Relaxed structures: amorphous H50B18N18C14 at 2.080 g/cm³

A learned potential made each cell by melting and quenching, and DFT then relaxed it at 0 K.

A cell of the glass, at a fixed density (B28C22H78N28), relaxed in r2SCAN+rVV10:
156
Lattice="9.392 0 0 0 9.392 0 0 0 9.392" pbc="T T T"
H 4.007 2.197 0.02
B 5.164 5.55 0.019
N 2.585 4.339 0.087
H 8.195 5.835 0.124
N 0.299 0.436 0.192
B 0.158 8.294 0.179
N 3.11 9.361 0.311
H 2.266 0.544 0.356
H 7.083 0.283 0.803
B 2.599 8.018 0.78
H 3.523 7.296 0.887
H 3.76 0.31 0.995
C 8.652 2.762 1.033
C 4.201 2.271 1.081
C 0.428 3.653 1.144
H 7.185 4.278 1.07
H 2.103 1.837 1.169
H 4.627 3.254 1.235
B 2.964 5.15 1.232
H 7.084 8.133 1.242
B 9.038 1.229 1.288
H 4.977 1.53 1.301
B 6.203 7.421 1.304
N 4.402 5.425 1.393
H 8.54 7.018 1.508
N 7.684 0.542 1.568
H 6.519 2.775 1.575
C 7.417 3.379 1.638
H 5.194 7.977 1.618
N 9.203 7.766 1.665
C 2.898 2.072 1.86
H 1.104 3.194 1.873
B 0.481 4.9 1.975
H 7.31 5.772 2.102
H 7.116 1.103 2.184
H 2.605 3.044 2.217
C 1.808 5.624 2.18
N 2.066 8.267 2.312
N 6.526 6.359 2.416
B 1.063 7.194 2.391
H 4.316 9.088 2.384
B 5.291 5.489 2.453
B 8.506 8.894 2.471
H 8.906 5.264 2.583
N 0.204 0.639 2.695
H 7.551 3.67 2.665
H 2.887 7.952 2.806
C 2.841 1.128 3.075
H 4.623 2.908 3.104
H 3.366 4.103 3.09
B 1.586 0.131 3.197
C 4.109 0.325 3.246
H 4.95 1.013 3.222
H 6.241 2.048 3.219
H 6.599 8.718 3.187
H 9.232 1.169 3.48
H 9.279 2.989 3.501
C 4.218 3.745 3.646
C 2.153 5.902 3.617
N 5.199 4.783 3.689
H 3.082 6.459 3.725
B 6.95 7.032 3.719
C 7.566 8.421 3.659
H 2.808 1.798 3.91
N 1.014 6.782 3.939
H 7.767 2.247 4.042
H 7.532 4.436 3.977
H 0.227 6.161 4.034
C 6.708 2.139 4.186
H 1.004 4.102 4.194
H 2.237 5.088 4.333
C 0.095 3.559 4.404
H 3.412 8.043 4.433
H 5.102 8.225 4.378
C 4.187 8.802 4.451
H 5.625 0.504 4.598
H 6.285 3.029 4.63
C 8.311 4.499 4.731
H 8.607 5.532 4.712
N 1.274 9.12 4.726
B 5.284 5.618 4.833
N 3.794 3.313 4.923
N 6.402 6.549 4.942
H 8.577 0.57 5.033
N 6.447 0.954 4.971
B 7.62 9.29 4.979
H 2.159 2.204 5.087
H 3.901 2.335 5.122
B 1.23 7.691 5.163
H 8.872 1.949 5.619
C 0.253 2.7 5.608
H 2.277 7.35 5.692
C 4.027 0.059 5.803
H 4.288 1.116 5.82
N 4.262 5.506 5.814
B 1.1 0.511 5.876
H 6.182 1.197 5.922
N 1.54 1.995 5.86
B 3.583 4.262 5.914
H 1.02 5.022 5.92
H 2.964 0.049 5.977
H 8.879 6.584 6.033
H 7.313 3.425 6.133
N 7.785 4.308 6.057
B 6.431 7.428 6.106
H 7.107 5.025 6.27
N 0.154 7.296 6.311
N 7.425 8.538 6.314
H 5.618 2.693 6.351
H 0.063 3.316 6.458
H 7.523 1.58 6.725
N 5.29 7.43 6.91
B 1.485 5.019 7.003
B 4.51 6.241 7.023
H 0.774 6.816 6.967
H 6.893 9.131 6.965
N 0.438 0.191 7.123
N 2.725 3.941 7.055
B 8.851 8.382 7.122
B 4.673 8.759 7.103
B 1.991 2.648 7.166
H 5.347 4.176 7.2
H 2.035 6.045 7.235
C 5.497 3.123 7.336
H 3.179 1.029 7.736
C 7.668 1.9 7.741
H 8.658 2.318 7.743
H 4.588 2.696 7.744
H 7.487 6.01 7.674
H 3.467 8.473 7.718
H 9.009 4.326 7.76
H 5.622 1.252 8.086
N 0.511 4.654 8.134
C 5.282 0.265 8.232
C 6.682 2.917 8.231
N 4.208 5.653 8.243
H 1.833 7.772 8.171
N 1.326 2.341 8.33
B 3.24 4.634 8.304
B 3.726 0.176 8.372
B 0.666 1 8.353
H 7.698 1.019 8.36
H 7.182 3.869 8.373
H 0.249 5.495 8.644
N 8.35 7.943 8.563
H 5.692 7.373 8.694
B 7.569 6.553 8.753
H 7.62 8.623 8.766
H 5.792 9.154 9.051
H 6.319 2.636 9.208
B 1.25 3.669 9.216
C 1.475 7.541 9.173
H 5.781 4.545 9.316
H 1.398 6.465 9.251
H 8.427 2.721 9.378
N 6.146 6.742 9.354

A cell of the glass, at a fixed density (B28C22H78N28), relaxed in r2SCAN+rVV10:
156
Lattice="9.392 0 0 0 9.392 0 0 0 9.392" pbc="T T T"
N 2.412 7.644 0.041
N 3.889 0.336 0.058
H 2.035 2.588 0.243
B 8.002 3.085 0.2
H 6.212 4.734 0.168
H 0.745 1.502 0.281
H 0.449 3.214 0.257
B 5.199 0.171 0.494
H 3.753 3.811 0.474
H 8.346 6.33 0.462
H 3.449 0.993 0.684
N 7.567 1.744 0.732
H 4.484 6.239 0.749
N 7.375 6.455 0.758
H 0.261 7.423 0.825
H 2.999 7.497 0.846
C 1.047 5.162 1.085
H 8.471 1.577 1.228
B 6.879 5.055 1.218
H 5.141 2.864 1.281
H 7.796 9.075 1.255
H 0.858 9.246 1.289
C 8.127 4.057 1.369
H 3.104 5.52 1.383
H 2.402 3.118 1.684
C 9.362 4.756 1.745
B 0.335 8.247 1.694
N 5.514 0.615 1.843
H 6.185 7.693 1.833
C 2.164 5.571 1.927
B 7.411 7.342 2.042
H 4.445 8.116 1.962
B 6.612 1.659 2.1
H 4.041 4.263 2.111
N 8.22 8.628 2.058
H 2.641 0.481 2.158
N 5.329 2.746 2.279
H 7.895 3.46 2.255
H 5.358 6.088 2.347
N 0.797 2.028 2.435
B 5.459 8.584 2.403
C 2.164 2.46 2.517
C 5.901 5.159 2.466
N 3.049 1.314 2.574
B 4.52 1.46 2.602
H 2.267 4.817 2.726
C 4.886 4.106 2.77
H 0.016 4.944 2.801
B 2.152 6.858 2.775
H 0.704 1.146 2.919
H 0.216 2.69 2.927
N 1.067 7.749 2.918
H 4.243 6.886 3.054
B 8.184 0.138 3.244
N 7.722 6.555 3.224
N 7.491 1.42 3.259
H 2.321 3.073 3.405
B 7.054 5.365 3.471
H 8.594 6.791 3.665
C 3.392 6.875 3.703
H 4.893 1.323 3.771
N 5.827 8.624 3.78
C 4.295 4.281 4.189
H 0.796 4.675 4.24
H 5.66 7.73 4.209
B 0.854 8.355 4.172
B 3.335 5.505 4.347
N 9.151 9.323 4.272
H 3.213 0.5 4.407
H 1.808 1.086 4.424
H 3.513 2.269 4.419
B 5.2 0.301 4.528
H 6.531 3.574 4.462
C 7.314 4.33 4.596
B 7.207 1.623 4.676
N 0.514 3.853 4.736
H 5.082 4.751 4.788
H 1.163 3.052 4.898
B 8.593 3.519 4.895
B 3.292 7.869 4.923
C 3.915 3.071 5.002
H 5.657 6.426 4.967
N 3.808 9.342 5.025
H 7.126 8.313 5.208
B 9.374 0.965 5.317
N 6.125 1.138 5.336
N 1.358 1.439 5.251
H 8.274 7.031 5.33
N 1.747 7.929 5.278
H 0.295 6.12 5.406
N 8.333 2.175 5.549
H 4.763 2.698 5.551
N 2.442 5.458 5.568
H 3.159 3.277 5.744
H 2.041 4.547 5.769
C 6.324 6.392 5.823
B 1.338 6.515 5.825
H 3.906 7.335 5.811
C 7.394 7.448 5.79
C 6.975 5.035 5.93
H 1.994 1.384 6.027
H 3.107 5.634 6.329
H 9.045 0.255 6.377
B 3.737 0.306 6.525
H 6.358 4.367 6.516
H 7.894 5.193 6.489
H 3.473 1.448 6.745
H 5.701 6.555 6.696
B 6 1.218 6.811
B 1.64 8.314 6.78
H 5.53 8.552 6.799
B 8.001 2.266 7.034
N 5.122 0.047 7.092
H 4.739 4.216 7.064
N 7.732 7.895 7.097
H 0.901 9.131 7.076
H 5.495 2.227 7.242
H 4.125 6.372 7.193
H 0.537 1.642 7.322
H 0.91 3.372 7.276
N 1.336 6.908 7.316
H 3.523 7.882 7.309
N 2.95 8.717 7.33
B 8.256 9.197 7.323
H 3.051 4.04 7.368
N 7.378 1.061 7.511
H 2.174 2.159 7.483
C 1.157 2.424 7.749
H 0.4 6.852 7.687
H 8.006 7.156 7.728
C 3.973 4.394 7.819
H 8.457 4.326 7.853
H 6.874 3.647 8.003
H 4.904 0.011 8.07
C 7.944 3.403 8.07
H 6.889 5.733 8.086
C 3.823 5.882 8.129
H 0.454 5.08 8.454
B 2.267 6.433 8.548
H 6.402 8.354 8.593
H 3.848 2.45 8.725
N 8.811 9.266 8.724
H 0.342 0.319 8.785
H 1.948 4.314 8.839
B 2.716 8.965 8.828
H 1.815 0.366 8.88
B 7.449 0.657 9.024
C 4.223 3.443 8.956
H 5.294 3.31 9.115
C 1.359 5.193 9.056
B 6.35 6.001 9.094
C 4.84 6.442 9.13
H 4.735 7.518 9.077
C 1.053 2.424 9.225
H 8.992 8.37 9.191
N 6.402 9.062 9.31

A cell of the glass, at a fixed density (B28C22H78N28), relaxed in r2SCAN+rVV10:
156
Lattice="9.392 0 0 0 9.392 0 0 0 9.392" pbc="T T T"
C 0.19 0.088 0.01
H 7.07 7.676 0.112
N 4.238 8.164 0.12
B 5.424 9.25 0.14
N 2.739 0.673 0.225
B 6.694 3.875 0.25
H 2.097 7.775 0.155
C 8.563 2.518 0.328
H 8.522 6.632 0.281
H 7.45 9.348 0.482
H 2.427 3.256 0.584
N 8.026 3.81 0.644
B 4.519 4.837 0.576
H 8.871 8.912 0.583
H 0.616 0.783 0.718
H 4.681 2.062 0.659
H 0.996 4.539 0.679
H 3.069 6.389 0.698
H 4.701 7.458 0.711
B 2.878 8.556 0.665
C 6.754 8.557 0.662
H 7.948 1.742 0.784
H 0.142 2.458 0.77
C 5.299 1.22 0.953
N 5.846 4.776 0.995
H 6.289 1.631 1.105
N 3.609 5.791 1.319
B 2.665 1.495 1.504
N 2.405 2.832 1.497
N 0.714 4.58 1.653
B 8.584 4.627 1.711
H 2.898 5.179 1.717
B 6.472 5.886 1.707
H 0.765 6.792 1.657
H 4.942 0.959 1.925
N 7.862 5.9 1.985
H 1.179 5.364 2.086
N 5.649 6.956 2.129
B 6.473 8.185 2.147
H 8.118 0.68 2.174
H 0.224 1.617 2.175
C 2.696 8.662 2.259
B 1.392 3.351 2.519
N 0.48 7.249 2.514
N 2.913 0.671 2.613
B 4.319 6.551 2.572
H 6.121 9.378 2.559
H 7.375 2.544 2.67
N 0.307 2.359 2.847
B 8.411 6.978 2.836
H 8.418 4.157 2.937
H 4.569 4.524 2.915
B 1.289 8.373 2.877
B 7.473 0.143 2.982
H 2.286 5.996 3.044
H 4.065 2.867 3.144
C 3.661 7.906 3.066
B 8.389 2.914 3.189
N 7.558 8.071 3.234
H 5.637 2.275 3.416
H 6.935 5.014 3.482
N 4.312 5.308 3.517
B 3.91 0.807 3.613
H 0.401 5.25 3.638
H 0.542 0.824 3.688
C 4.618 2.206 3.803
C 2.063 3.905 3.845
B 2.797 5.262 3.841
B 0.426 6.379 3.899
C 4.298 8.744 3.948
C 0.86 9.219 4.025
H 2.677 3.103 4.199
H 8.607 6.523 4.156
N 7.11 0.66 4.338
H 6.197 1.086 4.258
N 6.618 4.939 4.437
H 1.738 0.069 4.609
H 1.288 3.969 4.59
B 6.92 8.485 4.64
H 0.1 8.778 4.628
N 8.212 3.004 4.692
B 5.23 5.071 4.657
H 4.594 2.647 4.801
H 3.158 7.023 4.848
C 5.349 8.264 4.862
H 1.269 1.869 5.001
H 9.139 3.183 5.108
N 2.682 6.152 5.114
H 5.158 7.224 5.161
B 7.894 1.595 5.27
B 7.387 4.084 5.28
C 1.25 6.501 5.283
H 2.902 1.94 5.516
H 8.886 1.118 5.69
H 0.808 5.582 5.667
H 8.214 7.056 5.725
H 5.26 8.908 5.738
C 7.823 8.054 5.836
C 1.882 1.985 5.883
N 4.621 4.818 5.885
H 8.641 8.749 5.871
H 6.035 2.244 6.019
H 1.605 8.475 5.994
H 0.484 3.84 6.061
H 3.428 8.702 6.24
B 3.34 5.422 6.284
N 6.901 1.856 6.395
C 1.234 7.538 6.372
H 1.72 1.085 6.479
H 5.27 4.506 6.597
H 6.887 6.121 6.606
H 6.626 0.954 6.739
B 1.366 3.286 6.67
N 7.347 4.134 6.667
H 5.778 7.599 6.68
H 0.271 7.734 6.783
H 7.435 8.112 6.833
H 9.205 5.784 6.852
N 2.301 4.553 6.988
H 1.51 5.191 7.047
H 3.269 2.26 7.217
H 1.845 7.195 7.199
N 3.487 8.932 7.236
H 0.331 0.584 7.328
C 7.255 5.399 7.324
B 4.532 0.658 7.44
N 4.218 2.024 7.49
B 7.387 2.832 7.502
H 2.538 9.172 7.497
N 5.577 7.874 7.633
N 3.723 6.261 7.695
H 8.172 0.177 7.835
C 8.659 5.684 7.776
H 4.654 5.863 7.797
C 5.743 9.298 7.919
H 6.766 0.204 7.955
C 9.03 0.754 8.147
C 0.739 2.923 8.054
B 4.105 7.69 8.054
H 8.977 4.761 8.221
H 6.553 5.378 8.171
C 8.76 2.268 8.252
B 4.865 3.076 8.277
B 2.905 4.941 8.318
H 6.186 7.343 8.257
H 8.674 7.748 8.33
N 6.252 3.082 8.535
H 1.45 2.299 8.602
H 0.744 3.824 8.659
C 8.982 6.786 8.709
N 3.998 4.087 8.889
H 0.668 6.821 8.86
H 1.996 0.931 8.979
H 2.053 5.3 9.075
H 0.934 8.763 9.122
H 3.595 1.011 9.188

A cell of the glass, at a fixed density (B28C21H78N28), relaxed in r2SCAN+rVV10:
155
Lattice="9.3556 0 0 0 9.3556 0 0 0 9.3556" pbc="T T T"
H 8.545 5.108 0.13
N 1.929 3.045 0.199
H 4.215 1.975 0.288
H 3.959 7.184 0.3
B 6.52 2.4 0.392
H 1.141 9.148 0.417
H 7.436 3.15 0.508
B 0.706 3.873 0.509
H 3.899 0.321 0.622
N 7.076 0.923 0.624
H 6.253 0.351 0.827
H 8.693 6.937 0.836
N 1.462 0.639 0.877
N 7.77 6.534 0.9
H 2.569 3.144 0.99
H 0.604 1.194 1.121
H 9.002 8.589 1.143
H 8.381 2.705 1.244
H 5.6 7.728 1.199
H 3.999 4.446 1.278
B 1.515 7.064 1.388
N 2.566 6.017 1.612
H 4.775 2.386 1.682
N 5.719 2.751 1.742
H 0.481 6.618 1.75
N 4.689 5.006 1.752
N 8.875 2.11 1.921
N 0.632 4.296 1.926
H 4.24 8.571 1.857
B 7.952 0.887 1.96
B 5.814 4.234 2.014
C 4.895 7.727 2.028
H 9.231 4.989 2.086
B 4.005 6.293 2.122
N 8.699 8.891 2.059
B 2.057 0.18 2.18
B 1.938 4.979 2.268
H 7.989 8.194 2.343
H 3.321 1.849 2.438
B 7.535 6.097 2.353
H 6.187 2.173 2.474
H 7.722 3.955 2.492
N 7.031 4.683 2.468
N 1.785 8.134 2.533
N 3.178 0.894 2.713
H 1.59 2.379 2.714
B 0.4 2.962 2.707
H 8.652 6.097 2.848
B 0.463 8.851 3.121
H 0.888 0.659 3.195
N 7.125 0.933 3.204
N 2.495 4.276 3.336
N 6.873 7.072 3.311
C 5.715 7.951 3.367
B 1.834 3.059 3.795
N 3.613 6.414 3.777
B 2.472 7.581 3.81
B 3.711 0.487 3.94
H 7.579 1.543 3.865
B 6.468 9.269 3.922
H 8.65 2.975 4.049
B 3.459 5.012 4.043
H 7.552 7.373 3.998
H 5.287 1.816 4.079
H 7.192 3.558 4.188
H 9.212 5.279 4.2
B 4.436 7.574 4.154
C 0.29 3.19 4.443
N 3.422 8.547 4.434
H 2.468 2.355 4.478
H 8.706 7.21 4.512
N 4.696 1.221 4.638
H 6.834 5.901 4.628
B 0.135 8.083 4.627
H 4.235 3.28 4.661
H 1.173 6.262 4.848
N 1.425 7.24 4.856
H 1.131 1.078 5.037
N 4.156 4.234 4.998
C 0.195 4.596 4.986
H 5.837 3.061 5.057
H 5.585 5 5.089
C 6.887 3.197 5.162
H 8.607 1.339 5.344
H 1.224 4.845 5.259
N 6.694 0.051 5.438
H 7.318 2.254 5.403
B 0.44 1.942 5.475
N 6.388 5.511 5.478
B 5.36 0.511 5.709
H 1.849 7.407 5.763
H 4.75 6.668 6.019
H 6.309 7.524 6.011
N 9.138 8.768 5.991
B 7.985 0.405 6.078
H 3.293 2.141 6.24
B 7.168 4.338 6.207
C 8.728 4.747 6.23
C 5.817 6.588 6.247
H 8.187 6.765 6.238
H 3.481 0.019 6.342
B 3.634 4.178 6.304
H 2.965 6.249 6.336
H 0.613 9.284 6.266
H 5.718 2.231 6.521
H 8.996 8.065 6.716
N 4.415 9.315 6.73
C 8.802 6.108 6.83
H 9.298 4.122 6.904
H 0.458 6.499 6.909
H 4.544 8.326 6.896
H 2.283 0.756 6.986
C 0.684 2.147 7.038
C 3.749 2.819 6.965
C 2.92 5.365 6.963
H 1.202 3.105 7.157
H 1.862 5.166 7.163
H 5.904 6.368 7.301
H 2.247 7.809 7.26
C 5.081 2.247 7.407
N 7.824 1.064 7.482
H 6.896 1.479 7.459
C 1.532 1.087 7.688
H 6.45 8.242 7.743
H 3.123 2.733 7.823
C 6.804 4.088 7.782
H 8.398 6.122 7.829
H 0.898 0.226 7.871
C 8.773 2.167 7.871
B 4.737 0.836 8.011
B 8.211 3.595 8.14
H 4.609 7.51 8.15
H 4.657 5.198 8.242
H 6.684 5.037 8.299
C 3.655 5.614 8.267
C 2.491 7.82 8.331
H 5.674 0.284 8.424
C 5.811 3.085 8.433
N 7.157 8.139 8.449
H 2.719 8.845 8.539
C 3.739 7.065 8.611
B 7.771 0.104 8.757
H 2.404 3.56 8.809
H 0.411 7.827 8.819
H 9.089 1.866 8.869
H 5.035 3.682 8.923
H 1.127 6.293 8.855
N 9.091 4.346 9.03
H 8.912 9.335 9.042
B 2.202 1.409 9.115
H 3.132 5.138 9.09
H 5.89 6.411 9.13
C 1.329 7.327 9.147
C 3.745 1.089 9.226
B 6.889 7.019 9.278

A cell of the glass, at a fixed density (B28C22H78N28), relaxed in r2SCAN+rVV10:
156
Lattice="9.392 0 0 0 9.392 0 0 0 9.392" pbc="T T T"
C 3.778 0.919 0.061
H 0.064 1.653 0.143
C 2.868 4.991 0.095
H 0.036 3.463 0.168
H 2.079 4.278 0.189
H 4.828 1.101 0.261
H 6.316 3.085 0.26
H 5.85 4.918 0.276
C 6.449 5.823 0.295
N 0.952 1.223 0.381
H 9.063 7.407 0.356
H 7.966 0.595 0.528
C 9.288 6.382 0.452
N 8.436 9.077 0.522
H 7.752 2.197 0.603
B 7.951 5.488 0.572
H 3.329 0.456 0.929
N 0.679 3.563 0.926
N 6.166 8.689 0.905
H 6.036 6.434 1.083
B 0.406 0.011 1.169
B 1.445 2.384 1.198
H 1.184 8.491 1.192
H 3.877 6.286 1.441
B 7.474 8.392 1.446
H 5.324 8.597 1.439
C 3.153 5.466 1.506
H 4.76 2.29 1.567
H 7.749 3.727 1.708
N 8.177 4.635 1.841
N 0.521 6.225 1.769
B 0.322 4.601 1.923
H 5.757 4.772 1.927
H 4.18 3.791 1.955
H 8.814 2.476 2.08
H 2.907 8.046 2.092
H 7.519 1.27 2.151
N 2.359 2.391 2.23
H 5.846 1.162 2.293
B 1.889 5.843 2.372
H 5.324 7.21 2.351
H 4.01 9.375 2.435
N 0.014 0.514 2.479
H 2.774 1.514 2.485
C 5.294 2.078 2.483
N 3.655 4.476 2.48
C 8.477 1.573 2.569
H 7.56 5.043 2.583
N 7.922 7.738 2.637
C 3.598 8.449 2.826
N 5.97 4.625 2.903
B 9.259 7.036 2.889
B 2.488 3.594 3.143
N 1.277 4.514 3.051
H 4.534 1.816 3.228
B 6.057 3.218 3.19
C 4.779 7.6 3.198
H 2.312 6.48 3.289
B 0.658 0.141 3.616
H 8.23 1.772 3.594
B 4.638 4.968 3.599
H 1.017 2.164 3.742
H 5.43 8.319 3.68
H 3.069 8.755 3.723
H 1.758 7.704 3.772
N 0.812 8.075 3.766
H 9.085 3.091 3.948
H 6.395 0.617 3.997
B 7.498 8.19 3.99
H 6.719 2.886 4.097
N 4.656 6.452 4.113
N 9.183 6.119 4.216
H 6.754 7.237 4.291
C 1.097 1.34 4.429
B 0.662 4.827 4.403
H 8.214 5.871 4.433
N 7.118 0.115 4.494
H 2.173 1.239 4.533
H 8.018 4.161 4.486
C 2.844 3.603 4.742
N 8.929 3.763 4.692
H 3.867 6.661 4.787
C 4.269 4.071 4.886
B 0.156 7.372 4.949
H 3.563 0.735 4.988
H 4.907 3.191 4.964
H 6.218 4.511 5.031
H 8.347 7.919 4.996
H 5.072 1.592 5.15
B 5.894 6.589 5.05
H 2.714 2.69 5.31
N 6.684 5.367 5.268
H 2.521 5.616 5.336
C 1.935 4.694 5.372
H 5.075 9.27 5.396
H 3.746 8.304 5.504
C 4.487 0.772 5.555
B 7.67 0.82 5.594
C 0.479 1.642 5.725
H 1.914 9.206 5.747
H 4.4 4.592 5.841
B 8.833 2.815 5.905
N 7.408 2.223 5.969
H 0.095 8.976 5.982
H 1.433 6.424 6.149
N 3.331 7.628 6.124
N 5.765 7.454 6.194
C 9.04 0.501 6.254
N 0.862 7.259 6.288
H 1.303 1.825 6.399
H 1.823 4.492 6.444
B 7.276 5.402 6.525
B 2.074 8.338 6.523
B 6.44 2.96 6.598
H 5.322 2.77 6.777
C 4.249 0.987 7.021
N 7.961 6.537 7.002
B 4.499 7.271 7.002
B 6.934 7.591 6.953
H 3.735 1.944 7.136
H 0.077 4.446 7.117
N 9.126 3.508 7.311
N 6.881 4.22 7.329
H 4.458 6.117 7.35
H 5.24 1.154 7.451
B 9.349 6.867 7.467
C 9.144 0.665 7.726
H 0.55 3.01 7.689
H 6.048 4.534 7.83
H 2.689 6.326 7.806
H 1.825 1.906 7.887
H 3.385 3.672 7.89
N 2.141 9.027 7.948
H 8.563 1.543 7.976
N 7.024 8.594 7.972
B 3.638 0.052 8.146
H 9.224 7.973 8.098
B 1.248 0.887 8.243
H 4.598 4.875 8.208
B 7.896 3.671 8.268
N 4.581 8.147 8.357
B 8.378 8.92 8.413
H 0.649 4.98 8.475
H 6.745 1.752 8.626
C 0.722 6.041 8.621
C 3.893 4.215 8.693
H 1.895 8.375 8.687
C 2.231 6.19 8.779
H 6.263 6.33 8.751
B 5.933 8.54 8.864
H 8.276 4.636 8.98
H 4.138 7.601 9.095
C 7.169 2.591 9.18
H 3.311 1.885 9.327
H 4.402 3.458 9.292
H 2.457 7.069 9.387

A cell of the glass, at a fixed density (B28C22H78N28), relaxed in r2SCAN+rVV10:
156
Lattice="9.392 0 0 0 9.392 0 0 0 9.392" pbc="T T T"
N 1.463 4.731 0.12
N 4.949 6.777 0.209
H 3.699 4.012 0.281
B 1.378 6.131 0.324
C 9.228 0.214 0.359
N 2.566 6.855 0.388
C 2.826 1.177 0.494
H 3.903 1.182 0.474
B 8.374 5.911 0.525
N 0.091 6.873 0.519
B 2.557 3.883 0.625
C 5.878 2.311 0.695
H 4.936 2.847 0.731
H 1.123 2.298 0.841
H 0.735 0.477 0.89
H 2.524 0.289 1.041
C 2.178 2.41 1.029
H 6.6 3.033 1.036
H 8.45 0.077 1.109
H 5.394 0.253 1.175
H 7.348 4.346 1.164
H 7.259 8.158 1.243
N 8.29 4.698 1.298
H 7.86 2.033 1.404
B 2.706 7.681 1.523
C 5.809 1.144 1.641
B 4.99 7.227 1.558
H 2.794 4.46 1.729
B 9.074 3.672 1.886
B 0.256 7.438 1.896
H 6.787 0.872 2.009
N 8.558 2.382 2.023
N 3.948 8.017 2.129
H 4.444 4.956 2.156
H 6.594 5.82 2.168
N 1.518 7.962 2.216
H 9.161 1.637 2.322
B 2.319 3.325 2.261
H 0.688 5.912 2.261
C 7.21 7.877 2.293
H 3.337 1.011 2.351
C 6.191 6.785 2.441
H 5.204 1.396 2.495
H 1.155 0.453 2.64
N 0.936 3.849 2.682
H 6.444 3.102 2.786
N 8.547 7.632 2.796
H 6.83 8.738 2.816
B 4.571 4.252 3.101
B 0.988 5.258 3.167
H 1.637 8.162 3.196
N 3.138 0.787 3.321
H 2.756 6.47 3.323
N 3.309 3.348 3.406
C 1.682 0.888 3.472
H 1.425 1.92 3.508
H 0.698 3.298 3.502
H 5.822 6.685 3.452
B 3.856 8.679 3.517
C 5.928 3.656 3.558
N 2.242 5.762 3.842
H 5.825 0.328 3.896
H 7.888 0.811 3.855
H 8.409 2.654 3.898
H 6.621 4.443 3.854
H 8.62 5.967 3.995
B 8.923 8.263 4.025
B 3.573 1.996 4.144
H 4.331 5.146 4.118
H 3.099 8.069 4.23
H 4.816 1.746 4.251
B 3.151 4.654 4.277
N 0.041 5.449 4.334
C 5.176 8.973 4.33
H 1.4 0.424 4.402
H 7.17 6.406 4.457
H 5.799 8.112 4.473
C 8.207 0.084 4.6
B 5.51 2.717 4.724
N 0.64 7.808 4.743
H 0.498 2.291 4.783
C 8.974 2.872 4.788
B 1.109 6.445 4.952
H 7.309 9.167 5.12
B 9.129 4.324 5.199
H 8.856 0.544 5.338
H 4.924 9.337 5.322
H 7.201 1.517 5.444
H 1.986 2.221 5.445
H 4.726 3.408 5.431
H 4.955 6.883 5.382
H 5.37 5.183 5.485
C 7.024 6.503 5.522
H 0.936 8.435 5.473
N 2.963 1.96 5.553
H 8.478 2.397 5.598
H 7.028 4.075 5.575
N 2.876 4.339 5.743
C 6.409 2.127 5.808
H 1.9 4.042 5.754
C 5.621 6.169 5.839
H 7.248 7.528 5.77
H 2.832 9.082 5.807
H 3.479 6.436 5.892
H 7.693 5.851 6.036
B 3.626 3.135 6.231
C 6.884 3.415 6.423
B 2.768 0.684 6.472
H 5.871 1.455 6.455
C 1.43 6.269 6.487
N 9.111 4.507 6.582
B 2.866 5.657 6.552
H 9.044 1.944 6.87
H 6.04 3.871 6.91
H 5.42 6.137 6.903
H 1.499 7.283 6.875
H 3.448 7.418 6.853
N 1.3 0.64 6.972
H 8.494 7.722 7.007
H 0.894 9.116 7.038
H 8.791 6.416 7.092
H 1.099 3.479 7.172
C 0.211 5.723 7.15
N 4.083 0.708 7.348
B 8.116 3.764 7.298
H 6.138 7.511 7.487
N 6.009 8.506 7.478
C 0.416 1.611 7.591
N 4.178 3.064 7.551
B 4.649 8.851 7.571
B 7.247 9.181 7.718
N 3.599 7.848 7.786
N 8.445 8.391 7.754
B 4.82 1.789 7.85
N 1.213 2.76 7.862
N 3.47 5.415 7.95
H 2.731 8.35 7.986
H 2.178 2.552 8.063
H 0.298 5.553 8.191
B 4.385 4.298 8.252
C 7.35 1.154 8.376
H 2.584 5.06 8.38
H 8.156 3.803 8.473
H 1.179 8.201 8.49
H 6.409 3.975 8.615
C 6.163 1.735 8.742
C 8.813 1.338 8.826
N 5.646 4.591 8.828
B 3.685 6.693 8.84
H 7.453 7.252 8.801
H 2.486 0.966 8.88
B 0.061 8.312 8.864
H 0.769 4.138 9.069
N 7.315 6.301 9.125
B 5.968 5.887 9.215
H 8.905 2.297 9.31
